Relaxed structures: I41/a SrMoO4(001) on I41/a SrWO4(001)

1 cell of SrMoO4(001) on 1 of SrWO4(001), with [100] along [100]; the film is strained by +0.3% and +0.3% in the plane and −0.4% along its normal. The learned potential PET-MAD placed the film on the substrate, for up to three pairs of terminations. DFT then relaxed up to 6 Å on each side of the interface, with the rest of the substrate held and the rest of the film rigid, and the same atoms of each slab alone.

The interface (7 Mo, 56 O, 14 Sr and 7 W atoms), relaxed in r2SCAN+rVV10:
84
Lattice="5.4062 0 0 0 5.4062 0 0 0 53.76" pbc="T T F"
O 4.549 1.18 6.684
O 0.85 4.234 6.682
Sr 2.697 2.704 7.634
W 5.401 0.002 7.683
O 1.288 0.875 8.602
O 4.111 4.533 8.6
O 4.134 1.89 9.589
O 1.267 3.517 9.59
Sr 2.701 0 10.563
W 5.404 2.703 10.551
O 0.777 1.449 11.55
O 4.627 3.958 11.551
O 3.48 1.431 12.55
O 1.926 3.975 12.55
Sr 0 0 13.539
W 2.703 2.703 13.539
O 1.431 1.926 14.527
O 3.975 3.48 14.527
O 3.975 0.777 15.511
O 1.431 4.629 15.511
W 2.703 0 16.499
Sr 0 2.703 16.499
O 1.926 1.272 17.488
O 3.48 4.134 17.488
O 4.629 1.272 18.471
O 0.777 4.134 18.471
W 0 0 19.46
Sr 2.703 2.703 19.46
O 1.272 0.777 20.448
O 4.134 4.629 20.448
O 4.135 1.928 21.44
O 1.271 3.48 21.44
Sr 2.702 0.002 22.425
W 5.405 2.705 22.425
O 0.774 1.436 23.415
O 4.631 3.975 23.413
O 3.474 1.43 24.407
O 1.93 3.982 24.407
Sr 5.405 0.003 25.391
W 2.702 2.706 25.39
O 1.427 1.941 26.378
O 3.976 3.472 26.378
O 3.972 0.767 27.381
O 1.431 4.647 27.381
Mo 2.701 0.004 28.357
Sr 5.404 2.707 28.359
O 1.945 1.275 29.335
O 3.458 4.139 29.336
O 4.649 1.274 30.352
O 0.755 4.141 30.352
Mo 5.404 0.004 31.332
Sr 2.701 2.707 31.322
O 1.273 0.769 32.303
O 4.127 4.646 32.301
O 4.151 1.922 33.3
O 1.248 3.493 33.297
Sr 2.702 0.002 34.282
Mo 5.405 2.706 34.283
O 0.788 1.455 35.268
O 4.619 3.958 35.266
O 3.492 1.456 36.259
O 1.916 3.957 36.257
Sr 5.405 0.004 37.244
Mo 2.702 2.706 37.243
O 1.449 1.922 38.227
O 3.951 3.494 38.23
O 3.951 0.79 39.218
O 1.448 4.625 39.221
Mo 2.702 0.003 40.205
Sr 5.405 2.705 40.203
O 1.916 1.255 41.188
O 3.491 4.158 41.189
O 4.638 1.266 42.193
O 0.77 4.146 42.195
Mo 5.405 0.003 43.172
Sr 2.702 2.706 43.175
O 1.266 0.795 44.136
O 4.139 4.616 44.137
O 4.114 1.858 45.154
O 1.295 3.552 45.16
Sr 2.705 0.001 46.086
Mo 0.001 2.702 46.075
O 0.834 1.515 47.058
O 4.57 3.883 47.061

The strained slab of I41/a SrMoO4(001) alone (7 Mo, 28 O and 7 Sr atoms), relaxed in r2SCAN+rVV10:
42
Lattice="5.4062 0 0 0 5.4062 0 0 0 33.6" pbc="T T F"
O 3.873 0.834 6.997
O 1.519 4.584 6.998
Mo 2.698 0.004 7.994
Sr 5.402 2.707 7.957
O 1.846 1.3 8.911
O 3.552 4.113 8.906
O 4.606 1.27 9.9
O 0.794 4.145 9.9
Mo 5.403 0.004 10.864
Sr 2.7 2.707 10.876
O 4.145 4.643 11.848
O 1.254 0.773 11.85
O 4.151 1.923 12.857
O 1.248 3.494 12.854
Sr 2.702 0.003 13.839
Mo 5.405 2.707 13.84
O 0.788 1.456 14.825
O 4.618 3.959 14.823
O 3.491 1.457 15.816
O 1.915 3.958 15.815
Sr 5.405 0.005 16.801
Mo 2.701 2.707 16.8
O 1.448 1.923 17.785
O 3.95 3.495 17.787
O 3.951 0.791 18.775
O 1.448 4.626 18.778
Mo 2.702 0.004 19.762
Sr 5.405 2.706 19.761
O 1.915 1.256 20.745
O 3.491 4.159 20.746
O 4.637 1.266 21.75
O 0.769 4.146 21.752
Mo 5.405 0.003 22.73
Sr 2.702 2.707 22.732
O 1.265 0.796 23.694
O 4.139 4.616 23.694
O 4.113 1.859 24.711
O 1.295 3.553 24.717
Sr 2.704 0.002 25.643
Mo 0.001 2.703 25.632
O 0.833 1.515 26.615
O 4.569 3.884 26.618
